Relaxed crystal structures

KNaPtTe2 (Cmc21), relaxed in r2SCAN+rVV10:
{"group": "Cmc2_1", "cell": {"a": 3.972, "b": 12.13, "c": 12.22}, "sites": [["K", "4a", 0, 0.1723, 0], ["Na", "4a", 0, 0.4486, 0.227], ["Pt", "4a", 0, 0.1382, 0.3442], ["Te", "4a", 0, 0.2742, 0.7301], ["Te", "4a", 0, 0.4462, 0.9602]]}

KNaPtTe2 (Cmc21), relaxed in r2SCAN+rVV10:
{"group": "Cmc2_1", "cell": {"a": 3.943, "b": 12.113, "c": 12.953}, "sites": [["K", "4a", 0, 0.0635, 0.007], ["Na", "4a", 0, 0.3131, 0.2537], ["Pt", "4a", 0, 0.3684, 0.8795], ["Te", "4a", 0, 0.0488, 0.2669], ["Te", "4a", 0, 0.2118, 0.4929]]}

K2PtTe2 (Cmc21), relaxed in r2SCAN+rVV10:
{"group": "Cmc2_1", "cell": {"a": 3.98, "b": 12.646, "c": 12.965}, "sites": [["K", "4a", 0, 0.0635, 0.003], ["K", "4a", 0, 0.3224, 0.2281], ["Pt", "4a", 0, 0.3681, 0.8798], ["Te", "4a", 0, 0.0539, 0.2682], ["Te", "4a", 0, 0.2108, 0.4904]]}
